Relaxed structures from a DFT study of Na on Ga's site at the threading mixed (a+c) dislocation in GaN (P63mc)

They can include metastable forms and reference structures, such as a clean host or a free molecule. Learned potentials proposed many of the starting structures, and made any amorphous part.

The defect in the dipole's cell (Ga335N336Na), relaxed in r2SCAN:
672
Lattice="19.2073 -19.3712 2.4399 18.9034 19.3712 -3.2153 0 0 10.3674" pbc="T T T"
N 16.958 11.987 -1.865
N 21.72 9.212 -1.755
N 20.174 11.98 -1.751
N 23.341 11.993 -1.781
N 15.481 14.831 -1.818
N 18.729 14.763 -1.663
Ga 13.678 10.158 -1.551
N 21.922 14.761 -1.636
Ga 28.086 7.436 -1.452
N 17.45 17.567 -1.46
Ga 15.3 7.286 -1.377
N 20.625 17.535 -1.442
Ga 16.898 10.112 -1.271
Ga 26.464 10.159 -1.346
Ga 15.341 12.937 -1.319
Ga 24.938 7.426 -1.154
Ga 23.309 10.158 -1.159
Ga 24.942 12.915 -1.175
Ga 18.558 7.347 -1.127
Ga 21.774 7.386 -1.059
Ga 20.122 10.13 -1.136
Ga 18.576 12.894 -1.127
Ga 21.778 12.906 -1.083
Ga 26.681 4.733 -1.042
Ga 17.155 15.695 -1.01
Ga 20.358 4.613 -0.889
Ga 23.549 4.648 -0.898
Ga 20.359 15.671 -0.943
Ga 35.346 0.987 -0.669
Ga 32.312 1.072 -0.651
Ga 28.621 2.077 -0.735
Ga 19.078 18.453 -0.731
Ga 19.152 1.824 -0.606
Ga 22.316 1.867 -0.603
Ga 25.479 1.916 -0.646
N 32.588 4.895 -0.563
Ga 30.301 -0.536 -0.482
Ga 21.065 -0.925 -0.28
Ga 24.224 -0.888 -0.299
Ga 27.361 -0.808 -0.31
N 7.071 4.64 -0.289
Ga 34.098 3.847 -0.211
Ga 12.851 0.541 -0.121
N 10.347 4.574 -0.115
N 8.856 7.393 -0.067
Ga 26.215 -3.636 0.034
Ga 9.879 0.844 0.03
Ga 3.561 0.921 0.036
Ga 6.727 0.915 0.033
N 31.308 -4.398 0.12
N 10.521 10.201 0.098
Na 31.33 3.208 0.172
N 12.117 7.321 0.219
Ga 16.796 -3.793 0.315
Ga 29.488 -3.568 0.253
Ga 5.432 3.697 0.25
Ga 8.646 3.665 0.326
N 13.71 4.409 0.402
Ga 7.201 6.467 0.445
N 13.723 10.173 0.422
N 28.021 7.429 0.483
Ga 11.922 3.575 0.556
Ga 10.424 6.41 0.637
N 15.333 7.278 0.596
N 26.419 10.173 0.596
N 15.376 12.958 0.648
Ga 31.274 -6.299 0.726
N 12.2 -4.763 0.721
N 16.921 10.116 0.695
Ga 15.399 -6.578 0.822
N 18.576 7.327 0.837
N 24.92 7.41 0.793
N 20.122 10.131 0.821
N 23.289 10.163 0.792
N 18.575 12.912 0.833
N 24.898 12.943 0.773
N 10.64 -7.429 0.887
N 17.142 4.503 0.942
N 26.636 4.68 0.892
N 29.817 4.663 0.887
N 21.777 7.372 0.895
Ga 12.08 9.2 0.866
N 21.753 12.925 0.871
N 33.481 -1.671 0.982
Ga 13.672 6.285 1.018
Ga 29.654 6.575 0.984
N 17.132 15.721 0.951
N 20.323 15.701 1.014
N 20.381 4.58 1.071
N 23.55 4.62 1.054
Ga 28.034 9.257 1.084
Ga 13.695 12.048 1.071
N 7.554 -7.391 1.25
Ga 13.844 -4.058 1.179
Ga 33.129 -3.551 1.241
N 28.623 1.959 1.204
Ga 15.279 9.169 1.192
N 19.036 18.491 1.223
Ga 12.275 -6.575 1.33
N 9.223 -4.66 1.269
N 35.346 1.026 1.29
N 32.22 1.291 1.304
N 25.503 1.872 1.314
N 30.289 -0.577 1.449
N 16.02 1.634 1.363
N 19.179 1.781 1.353
N 22.343 1.834 1.354
Ga 16.959 6.399 1.415
Ga 26.532 6.526 1.385
Ga 18.516 9.196 1.414
Ga 24.89 9.248 1.372
Ga 16.937 11.974 1.351
Ga 15.453 14.788 1.393
Ga 10.699 -9.229 1.514
N 6.158 -4.608 1.499
Ga 28.199 3.782 1.536
Ga 21.725 9.224 1.474
Ga 20.16 11.974 1.475
Ga 23.344 11.992 1.452
N 11.202 -1.979 1.564
N 27.371 -0.871 1.642
Ga 15.627 3.504 1.606
Ga 20.202 6.45 1.569
Ga 23.389 6.479 1.556
Ga 18.703 14.742 1.558
Ga 21.902 14.746 1.593
N 8.055 -1.846 1.682
N 14.77 -1.358 1.709
N 17.912 -1.055 1.73
N 21.09 -0.964 1.677
N 24.248 -0.927 1.656
Ga 35.139 -0.858 1.717
Ga 25.16 3.735 1.741
N 34.034 3.875 1.733
Ga 9.164 -6.498 1.786
Ga 10.828 -3.817 1.848
N 4.892 -1.832 1.754
N 12.835 0.57 1.808
Ga 18.827 3.653 1.763
Ga 22.016 3.699 1.799
Ga 17.424 17.532 1.764
Ga 20.597 17.513 1.785
Ga 32.115 -0.61 1.89
N 19.879 -3.747 2.022
N 23.037 -3.713 1.953
N 26.243 -3.684 1.997
N 3.585 0.944 1.992
N 6.751 0.942 1.987
N 9.894 0.885 1.981
Ga 27.141 1.006 2.041
Ga 30.299 1.376 2.024
N 23.059 -14.726 2.105
Ga 7.764 -3.704 2.136
Ga 17.679 0.83 2.116
Ga 20.815 0.911 2.098
Ga 23.973 0.948 2.078
Ga 33.835 2.012 2.07
N 30.681 4.116 2.096
N 19.888 -14.721 2.156
N 21.619 -11.981 2.247
N 24.819 -11.971 2.241
N 21.623 -6.487 2.184
N 24.815 -6.465 2.172
N 29.512 -3.58 2.202
N 5.455 3.721 2.208
N 16.774 -14.658 2.311
N 20.088 -9.244 2.339
N 23.264 -9.228 2.25
N 26.483 -9.203 2.316
N 28.055 -6.409 2.327
N 16.774 -3.875 2.252
Ga 4.628 -3.691 2.253
Ga 14.655 0.579 2.257
N 8.676 3.7 2.288
N 18.462 -11.963 2.389
N 18.475 -6.529 2.361
Ga 19.562 -1.883 2.447
Ga 22.72 -1.843 2.399
Ga 25.877 -1.806 2.401
Ga 29.037 -1.696 2.378
Ga 12.884 -1.405 2.41
Ga 9.704 -1 2.385
Ga 6.516 -0.928 2.447
N 7.224 6.487 2.406
Ga 19.603 -18.45 2.498
Ga 16.397 -2.029 2.535
Ga 3.342 -0.922 2.478
N 11.955 3.596 2.514
N 16.935 -9.237 2.59
Ga 32.446 4.738 2.557
N 10.46 6.429 2.604
Ga 21.46 -15.682 2.699
N 15.323 -11.893 2.683
N 31.34 -6.301 2.704
Ga 21.493 -4.625 2.691
Ga 24.668 -4.592 2.674
Ga 11.562 1.7 2.715
Ga 2.033 1.849 2.711
Ga 8.38 1.819 2.72
Ga 5.204 1.852 2.7
Ga 18.313 -15.669 2.792
Ga 23.21 -12.909 2.835
Ga 23.234 -7.376 2.839
N 15.337 -6.545 2.76
Ga 27.925 -4.511 2.806
N 12.116 9.194 2.838
Ga 20.044 -12.918 2.907
Ga 21.687 -10.156 2.919
Ga 24.867 -10.13 2.903
Ga 20.085 -7.41 2.938
Ga 26.439 -7.335 2.901
Ga 18.391 -4.679 2.855
Ga 7.088 4.613 2.933
N 29.505 6.643 2.916
Ga 28.08 -10.118 3.033
N 13.778 -9.219 2.992
N 13.724 -3.767 2.996
N 13.736 6.297 2.996
N 27.954 9.274 3.027
N 13.717 12.059 3.045
Ga 16.905 -12.876 3.103
Ga 18.54 -10.161 3.086
Ga 29.677 -7.281 3.14
Ga 10.353 4.53 3.097
Ga 8.844 7.376 3.149
N 12.169 -11.868 3.186
Ga 16.966 -7.429 3.219
N 33.113 -3.544 3.194
N 15.309 9.167 3.164
N 12.207 -6.514 3.27
Ga 15.316 -4.709 3.323
N 26.453 6.491 3.332
N 24.852 9.235 3.319
Ga 10.486 10.188 3.31
N 16.958 11.986 3.317
Ga 15.408 -10.128 3.411
Ga 31.356 -4.435 3.356
N 16.984 6.378 3.381
Ga 12.077 7.295 3.429
N 18.53 9.191 3.375
N 21.715 9.214 3.428
N 20.172 11.981 3.433
N 23.337 11.996 3.403
N 15.483 14.828 3.363
Ga 13.8 -12.81 3.499
N 10.628 -9.193 3.451
N 15.547 3.521 3.538
N 28.074 3.74 3.457
N 20.188 6.425 3.527
N 23.345 6.448 3.507
N 18.728 14.763 3.521
N 21.921 14.762 3.548
Ga 13.757 4.418 3.643
Ga 29.611 4.853 3.578
Ga 13.677 10.158 3.633
Ga 13.836 -7.43 3.659
N 9.099 -6.455 3.729
N 35.098 -0.821 3.67
N 18.779 3.622 3.721
N 25.078 3.685 3.69
N 20.626 17.534 3.741
N 17.449 17.565 3.724
N 10.731 -3.731 3.784
N 32.066 -0.584 3.822
N 21.959 3.656 3.753
Ga 15.297 7.286 3.807
Ga 28.02 7.504 3.752
Ga 26.444 10.184 3.838
Ga 12.263 -10.096 3.861
Ga 16.897 10.111 3.913
Ga 15.342 12.935 3.863
Ga 12.348 -4.717 3.967
N 23.919 0.896 4.033
N 27.106 0.975 4.001
N 30.307 1.416 3.966
N 33.834 2.074 4.014
Ga 24.914 7.43 4.027
Ga 20.118 10.131 4.047
Ga 23.301 10.162 4.025
Ga 24.935 12.924 4.009
Ga 10.705 -7.406 4.133
N 7.696 -3.655 4.081
N 17.63 0.792 4.066
N 20.764 0.862 4.052
Ga 18.554 7.348 4.057
Ga 21.764 7.389 4.125
Ga 18.575 12.895 4.056
Ga 21.775 12.908 4.101
N 4.578 -3.654 4.205
Ga 33.461 -1.742 4.208
N 14.62 0.554 4.19
Ga 17.092 4.555 4.155
Ga 26.614 4.723 4.158
Ga 17.154 15.694 4.173
Ga 20.358 15.671 4.241
N 28.975 -1.753 4.327
N 12.828 -1.324 4.346
N 9.644 -0.948 4.344
Ga 20.345 4.613 4.295
Ga 23.516 4.65 4.29
N 19.512 -1.935 4.402
N 22.672 -1.892 4.353
N 25.836 -1.852 4.355
N 3.292 -0.883 4.432
N 6.459 -0.882 4.402
N 19.619 -18.419 4.455
Ga 7.581 -7.389 4.488
Ga 9.252 -4.683 4.512
N 16.395 -2.106 4.486
Ga 35.332 0.975 4.52
Ga 25.469 1.913 4.535
Ga 28.594 2.12 4.465
Ga 19.079 18.451 4.452
N 21.446 -4.663 4.643
N 24.644 -4.622 4.634
Ga 32.221 1.24 4.559
Ga 15.993 1.713 4.585
Ga 19.15 1.824 4.577
Ga 22.312 1.866 4.58
N 32.448 4.732 4.588
N 21.468 -15.658 4.654
N 18.293 -15.637 4.743
Ga 6.152 -4.622 4.734
Ga 30.306 -0.496 4.708
N 11.499 1.783 4.673
N 1.989 1.887 4.664
N 5.162 1.891 4.655
N 8.341 1.867 4.677
N 23.219 -12.891 4.789
N 23.217 -7.389 4.794
N 18.316 -4.734 4.8
N 27.922 -4.55 4.776
Ga 11.149 -2.065 4.798
N 20.036 -12.901 4.856
N 21.675 -10.152 4.871
N 24.875 -10.124 4.861
N 20.043 -7.428 4.886
N 26.446 -7.346 4.864
Ga 8.023 -1.879 4.909
Ga 14.739 -1.278 4.947
Ga 21.065 -0.926 4.904
Ga 24.223 -0.892 4.885
Ga 27.36 -0.812 4.875
Ga 34.1 3.808 4.909
N 7.07 4.64 4.895
N 16.88 -12.856 5.049
N 18.508 -10.16 5.032
N 28.105 -10.116 4.999
Ga 4.863 -1.853 4.982
Ga 17.89 -0.993 4.953
N 29.713 -7.295 5.113
Ga 12.851 0.541 5.062
N 10.346 4.574 5.068
N 8.855 7.393 5.116
Ga 18.079 -17.501 5.206
N 16.9 -7.459 5.162
Ga 23.012 -3.681 5.18
Ga 26.214 -3.638 5.22
Ga 9.879 0.844 5.213
Ga 3.559 0.921 5.22
Ga 6.726 0.915 5.216
Ga 23.085 -14.752 5.334
N 15.203 -4.797 5.26
N 31.312 -4.401 5.305
Ga 19.865 -3.71 5.255
N 10.52 10.203 5.282
Ga 19.915 -14.755 5.39
N 15.351 -10.139 5.354
Ga 21.621 -6.465 5.416
Ga 24.798 -6.437 5.399
Ga 29.493 -3.56 5.437
Ga 5.431 3.697 5.433
N 12.116 7.321 5.403
Ga 16.778 -14.701 5.549
N 13.723 -12.772 5.457
Ga 21.642 -11.994 5.479
Ga 24.827 -11.981 5.466
Ga 23.267 -9.22 5.48
Ga 26.469 -9.197 5.538
Ga 28.021 -6.384 5.546
Ga 16.796 -3.792 5.499
Ga 8.645 3.665 5.509
N 29.555 4.828 5.516
Ga 18.498 -11.991 5.624
Ga 20.11 -9.242 5.575
N 13.765 -7.455 5.598
Ga 18.495 -6.507 5.603
N 13.708 4.409 5.585
Ga 7.201 6.467 5.629
N 13.722 10.172 5.606
Ga 11.921 3.575 5.74
N 27.991 7.483 5.692
N 12.193 -10.089 5.8
Ga 16.978 -9.261 5.833
Ga 31.195 4.059 5.849
Ga 10.423 6.411 5.82
N 15.332 7.277 5.78
N 26.409 10.19 5.783
N 15.38 12.95 5.83
Ga 15.375 -11.964 5.924
Ga 31.274 -6.3 5.91
N 12.201 -4.757 5.905
N 16.922 10.113 5.879
Ga 15.4 -6.574 6.005
N 18.575 7.326 6.021
N 24.905 7.418 5.973
Ga 12.079 9.2 6.049
N 20.121 10.131 6.005
N 23.284 10.167 5.976
N 18.575 12.911 6.017
N 24.894 12.95 5.958
N 10.636 -7.415 6.072
N 17.142 4.503 6.125
N 26.634 4.692 6.106
Ga 29.631 6.626 6.113
N 21.772 7.373 6.08
N 21.752 12.927 6.055
N 17.134 15.719 6.135
Ga 13.845 -9.247 6.233
N 33.482 -1.681 6.167
N 23.546 4.623 6.242
Ga 13.672 6.284 6.202
N 20.324 15.702 6.197
N 20.38 4.58 6.256
Ga 28.026 9.293 6.283
Ga 13.695 12.046 6.255
Ga 12.259 -11.874 6.439
N 7.545 -7.374 6.431
Ga 13.846 -4.053 6.364
Ga 33.128 -3.56 6.415
N 28.657 2.053 6.424
Ga 15.278 9.168 6.376
N 19.039 18.491 6.406
Ga 12.275 -6.569 6.513
N 9.221 -4.654 6.453
N 35.353 1.024 6.478
N 32.251 1.298 6.493
N 16.02 1.633 6.547
N 19.179 1.78 6.537
N 22.346 1.834 6.537
N 25.506 1.878 6.491
Ga 16.939 11.97 6.535
N 30.281 -0.519 6.628
Ga 16.958 6.398 6.599
Ga 26.515 6.546 6.567
Ga 18.516 9.195 6.598
Ga 24.885 9.254 6.556
Ga 23.342 11.994 6.637
Ga 15.461 14.774 6.577
Ga 10.684 -9.214 6.691
N 6.156 -4.601 6.682
N 11.202 -1.977 6.748
Ga 28.263 3.89 6.728
Ga 23.385 6.482 6.743
Ga 21.723 9.225 6.659
Ga 20.16 11.974 6.659
Ga 18.705 14.741 6.742
N 24.25 -0.923 6.84
N 27.377 -0.848 6.822
Ga 15.629 3.503 6.792
Ga 20.201 6.45 6.754
Ga 21.902 14.747 6.777
N 4.891 -1.829 6.938
N 8.054 -1.843 6.866
N 14.769 -1.36 6.892
N 17.912 -1.056 6.914
N 21.09 -0.964 6.861
Ga 35.138 -0.856 6.903
Ga 18.827 3.652 6.947
Ga 25.161 3.737 6.922
N 34.132 3.88 6.855
Ga 17.428 17.532 6.948
Ga 9.159 -6.49 6.97
Ga 10.828 -3.814 7.032
Ga 32.107 -0.614 7.036
N 12.836 0.571 6.992
Ga 22.016 3.699 6.984
Ga 20.598 17.513 6.968
N 23.038 -3.712 7.136
N 18.037 -17.459 7.158
N 19.879 -3.749 7.207
N 26.246 -3.673 7.182
N 3.587 0.944 7.175
N 6.752 0.943 7.171
N 9.894 0.886 7.165
Ga 27.167 1.037 7.203
Ga 30.393 1.496 7.247
N 19.88 -14.722 7.339
N 23.055 -14.726 7.288
Ga 7.762 -3.701 7.319
Ga 17.68 0.829 7.3
Ga 20.817 0.91 7.281
Ga 23.981 0.951 7.26
Ga 33.847 2.037 7.251
N 21.618 -11.981 7.43
N 24.819 -11.97 7.424
N 23.264 -9.226 7.434
N 21.622 -6.487 7.367
N 24.817 -6.46 7.356
N 16.774 -3.876 7.436
Ga 4.626 -3.687 7.437
N 29.516 -3.561 7.381
Ga 14.656 0.579 7.44
N 5.459 3.721 7.391
N 16.754 -14.652 7.488
N 20.086 -9.246 7.522
N 26.483 -9.2 7.5
N 18.473 -6.535 7.546
N 28.057 -6.402 7.511
Ga 29.048 -1.667 7.549
N 8.678 3.701 7.472
N 18.458 -11.967 7.57
Ga 19.562 -1.884 7.631
Ga 22.722 -1.841 7.582
Ga 25.885 -1.791 7.582
Ga 12.883 -1.402 7.593
Ga 9.703 -0.998 7.569
Ga 6.516 -0.926 7.63
N 7.226 6.488 7.589
Ga 19.599 -18.449 7.682
Ga 16.397 -2.031 7.72
Ga 3.341 -0.921 7.662
N 11.956 3.597 7.698
N 31.144 3.697 7.67
N 16.928 -9.252 7.775
N 10.461 6.43 7.787
Ga 21.456 -15.682 7.881
N 15.314 -11.936 7.867
N 15.339 -6.548 7.943
N 31.34 -6.302 7.888
Ga 21.494 -4.624 7.875
Ga 24.672 -4.586 7.857
Ga 11.562 1.7 7.899
Ga 2.037 1.849 7.894
Ga 8.38 1.82 7.904
Ga 5.205 1.853 7.883
Ga 32.739 4.742 7.948
Ga 18.303 -15.67 7.968
Ga 23.21 -12.909 8.018
Ga 23.235 -7.374 8.022
Ga 18.39 -4.682 8.039
Ga 27.931 -4.499 7.987
N 12.116 9.194 8.022
Ga 20.044 -12.919 8.089
Ga 21.687 -10.156 8.103
Ga 24.867 -10.128 8.086
Ga 20.085 -7.412 8.122
Ga 26.441 -7.331 8.084
Ga 7.09 4.614 8.116
N 29.591 6.5 8.075
Ga 28.08 -10.117 8.217
N 13.783 -9.222 8.174
N 13.727 -3.768 8.182
N 13.738 6.296 8.18
N 27.985 9.231 8.222
N 13.718 12.06 8.229
Ga 16.916 -12.885 8.298
Ga 18.541 -10.164 8.27
Ga 29.677 -7.279 8.324
Ga 10.354 4.531 8.281
Ga 8.845 7.376 8.333
N 15.31 9.167 8.348
N 12.188 -11.862 8.375
Ga 16.964 -7.438 8.402
N 33.126 -3.567 8.372
N 12.212 -6.515 8.453
Ga 15.318 -4.712 8.507
Ga 31.361 -4.437 8.541
N 26.477 6.491 8.506
N 24.862 9.229 8.502
Ga 10.487 10.188 8.493
Ga 15.401 -10.146 8.593
N 10.633 -9.191 8.634
N 16.988 6.378 8.566
Ga 12.078 7.295 8.613
N 18.532 9.19 8.56
Ga 13.8 -12.822 8.657
N 15.551 3.521 8.724
N 28.283 3.84 8.734
N 20.196 6.425 8.711
N 23.362 6.448 8.694
Ga 13.841 -7.433 8.842
Ga 13.76 4.419 8.827
Ga 29.954 4.745 8.803
N 9.101 -6.453 8.913
N 35.099 -0.823 8.856
N 18.787 3.624 8.906
N 21.981 3.659 8.939
N 25.137 3.689 8.868
Ga 12.271 -10.086 9.047
N 10.733 -3.73 8.968
N 32.065 -0.677 8.976
Ga 12.349 -4.717 9.151
N 17.632 0.793 9.249
N 20.767 0.865 9.235
N 23.926 0.904 9.217
N 27.107 0.991 9.161
N 30.333 1.331 9.188
N 33.832 2.082 9.206
Ga 10.709 -7.403 9.315
N 7.697 -3.654 9.265
Ga 17.098 4.555 9.339
N 4.577 -3.651 9.389
Ga 33.483 -1.791 9.378
N 14.621 0.554 9.373
N 22.673 -1.889 9.536
N 25.836 -1.844 9.537
N 28.959 -1.771 9.505
N 12.828 -1.323 9.529
N 9.645 -0.948 9.528
N 19.625 -18.423 9.637
N 19.513 -1.934 9.585
N 3.292 -0.882 9.616
N 6.459 -0.881 9.586
Ga 7.577 -7.377 9.675
Ga 9.253 -4.682 9.696
N 16.395 -2.106 9.67
N 21.482 -15.659 9.835
N 21.447 -4.661 9.827
N 24.645 -4.619 9.817
Ga 15.994 1.713 9.769
N 1.992 1.888 9.848
N 5.163 1.891 9.838
N 18.331 -15.641 9.917
Ga 6.151 -4.618 9.918
N 11.5 1.783 9.857
N 8.341 1.867 9.861
N 20.045 -12.9 10.039
N 23.223 -12.891 9.973
N 24.876 -10.124 10.044
N 23.218 -7.387 9.977
N 26.445 -7.347 10.047
N 18.317 -4.733 9.983
N 27.919 -4.554 9.958
Ga 11.15 -2.065 9.982
N 21.678 -10.15 10.054
N 20.045 -7.426 10.069
Ga 8.023 -1.878 10.093
Ga 14.739 -1.278 10.13
Ga 17.891 -0.993 10.136
N 16.9 -12.853 10.239
N 18.513 -10.156 10.215
N 28.106 -10.116 10.183
Ga 4.863 -1.851 10.166
N 16.901 -7.458 10.344
N 29.713 -7.294 10.297
Ga 18.088 -17.502 10.384
N 15.203 -4.801 10.444
Ga 19.866 -3.708 10.439
Ga 23.013 -3.679 10.363
Ga 23.092 -14.752 10.517
N 15.356 -10.138 10.531
Ga 19.936 -14.754 10.573
N 13.756 -12.803 10.586
Ga 24.829 -11.98 10.65
Ga 21.622 -6.463 10.6
Ga 24.799 -6.435 10.582
Ga 16.839 -14.703 10.73
Ga 21.648 -11.992 10.663
Ga 23.269 -9.218 10.663
Ga 26.469 -9.197 10.722
Ga 28.02 -6.387 10.729
Ga 18.512 -11.985 10.812
Ga 20.113 -9.238 10.759
N 13.765 -7.463 10.782
Ga 18.496 -6.505 10.786
N 12.203 -10.117 10.985
Ga 16.982 -9.259 11.016
Ga 15.388 -11.958 11.11
Ga 13.849 -9.254 11.421
Ga 12.303 -11.908 11.612
N 18.047 -17.456 12.338
